Relaxed structures: Fm-3m Al(100) on I-4 ZnIn2Se4(100)

8 cells of Al(100) on 1 of ZnIn2Se4(100), with [011] along [010]; the film is strained by +2.6% and +1.4% in the plane and −2.0% along its normal. The learned potential PET-MAD placed the film on the substrate, for up to three pairs of terminations. DFT then relaxed up to 6 Å on each side of the interface, with the rest of the substrate held and the rest of the film rigid, and the same atoms of each slab alone.

The interface (Al48In16Se32Zn8), relaxed in r2SCAN+rVV10:
104
Lattice="5.7044 0 0 0 11.5475 0 0 0 48" pbc="T T F"
Se 4.326 10.201 6.844
Se 1.536 7.035 6.893
In 0.022 8.534 8.209
Zn 2.514 6.176 8.802
In 3.219 11.057 8.892
Se 1.354 4.264 9.768
Se 4.468 1.53 9.89
Se 4.177 7.357 10.041
Se 1.326 9.952 10.139
Zn 0.011 0.024 11.425
In 2.836 2.9 11.409
In 5.69 5.774 11.412
Se 4.202 10.03 12.639
Se 1.624 7.292 12.761
Se 1.229 1.518 12.913
Se 4.354 4.256 13.034
In 2.852 0 14.263
Zn 2.852 5.774 14.263
In 0 8.661 14.263
Se 1.35 4.256 15.491
Se 4.476 1.518 15.613
Se 4.081 7.292 15.765
Se 1.502 10.03 15.886
Zn 0 0 17.115
In 2.852 2.887 17.115
In 0 5.774 17.115
Se 4.202 10.03 18.344
Se 1.624 7.292 18.465
Se 1.229 1.518 18.617
Se 4.354 4.256 18.739
In 2.852 0 19.967
Zn 2.852 5.774 19.967
In 0 8.661 19.967
Se 1.35 4.256 21.196
Se 4.476 1.518 21.317
Se 4.081 7.292 21.469
Se 1.502 10.03 21.591
Zn 0 0 22.819
In 2.852 2.887 22.819
In 0 5.774 22.819
Se 4.202 10.03 24.048
Se 1.624 7.292 24.169
Se 1.228 1.516 24.326
Se 4.371 4.249 24.441
Zn 2.961 5.855 25.651
In 5.646 8.619 25.68
In 2.713 11.402 25.673
Se 4.522 1.297 26.844
Se 1.274 4.616 26.888
Se 4.19 7.236 27.296
Se 1.331 10.006 27.414
In 2.942 3.028 27.9
In 0.885 6.686 28.745
Zn 5.292 11.443 28.727
Se 1.584 1.388 29.484
Se 4.756 3.963 29.531
Al 1.506 8.421 31.09
Al 4.442 11.118 31.136
Al 4.335 8.299 31.17
Al 1.613 11.109 31.238
Al 4.276 5.611 31.283
Al 1.526 5.501 31.36
Al 4.35 2.584 31.511
Al 1.516 2.708 31.509
Al 0.127 1.046 33.21
Al 2.922 1.04 33.245
Al 0.081 6.978 33.203
Al 0.116 9.763 33.197
Al 2.974 9.758 33.223
Al 0.063 4.136 33.319
Al 2.973 4.137 33.331
Al 2.919 7.002 33.256
Al 1.505 2.593 35.271
Al 4.369 2.587 35.271
Al 1.507 5.517 35.338
Al 4.361 5.543 35.322
Al 1.522 8.372 35.31
Al 4.372 8.387 35.323
Al 1.508 11.227 35.291
Al 4.365 11.22 35.283
Al 0.091 1.154 37.304
Al 2.943 1.154 37.304
Al 0.091 4.041 37.304
Al 2.943 4.041 37.304
Al 0.091 6.928 37.304
Al 2.943 6.928 37.304
Al 0.091 9.814 37.304
Al 2.943 9.814 37.304
Al 1.515 2.597 39.284
Al 4.367 2.597 39.284
Al 1.515 5.484 39.284
Al 4.367 5.484 39.284
Al 1.515 8.37 39.284
Al 4.367 8.37 39.284
Al 1.515 11.257 39.284
Al 4.367 11.257 39.284
Al 0.088 1.151 41.282
Al 2.94 1.151 41.282
Al 0.088 4.038 41.282
Al 2.94 4.038 41.282
Al 0.088 6.925 41.282
Al 2.94 6.925 41.282
Al 0.088 9.811 41.282
Al 2.94 9.811 41.282

The strained slab of Fm-3m Al(100) alone (Al48), relaxed in r2SCAN+rVV10:
48
Lattice="5.7044 0 0 0 11.5475 0 0 0 23.04" pbc="T T F"
Al 1.512 2.639 6.43
Al 4.364 2.639 6.43
Al 1.512 5.526 6.43
Al 4.364 5.526 6.43
Al 1.512 8.412 6.43
Al 4.364 8.412 6.43
Al 1.512 11.299 6.43
Al 4.364 11.299 6.43
Al 0.086 1.196 8.422
Al 2.938 1.196 8.422
Al 0.086 4.082 8.422
Al 2.938 4.082 8.422
Al 0.086 6.969 8.422
Al 2.938 6.969 8.422
Al 0.086 9.856 8.422
Al 2.938 9.856 8.422
Al 1.513 2.639 10.483
Al 4.365 2.639 10.483
Al 1.513 5.526 10.483
Al 4.365 5.526 10.483
Al 1.513 8.413 10.483
Al 4.365 8.413 10.483
Al 1.513 11.3 10.483
Al 4.365 11.3 10.483
Al 0.087 1.196 12.514
Al 2.939 1.196 12.514
Al 0.087 4.083 12.514
Al 2.939 4.083 12.514
Al 0.087 6.97 12.514
Al 2.939 6.97 12.514
Al 0.087 9.857 12.514
Al 2.939 9.857 12.514
Al 1.512 2.639 14.494
Al 4.364 2.639 14.494
Al 1.512 5.526 14.494
Al 4.364 5.526 14.494
Al 1.512 8.413 14.494
Al 4.364 8.413 14.494
Al 1.512 11.3 14.494
Al 4.364 11.3 14.494
Al 0.085 1.193 16.492
Al 2.937 1.193 16.492
Al 0.085 4.08 16.492
Al 2.937 4.08 16.492
Al 0.085 6.967 16.492
Al 2.937 6.967 16.492
Al 0.085 9.854 16.492
Al 2.937 9.854 16.492
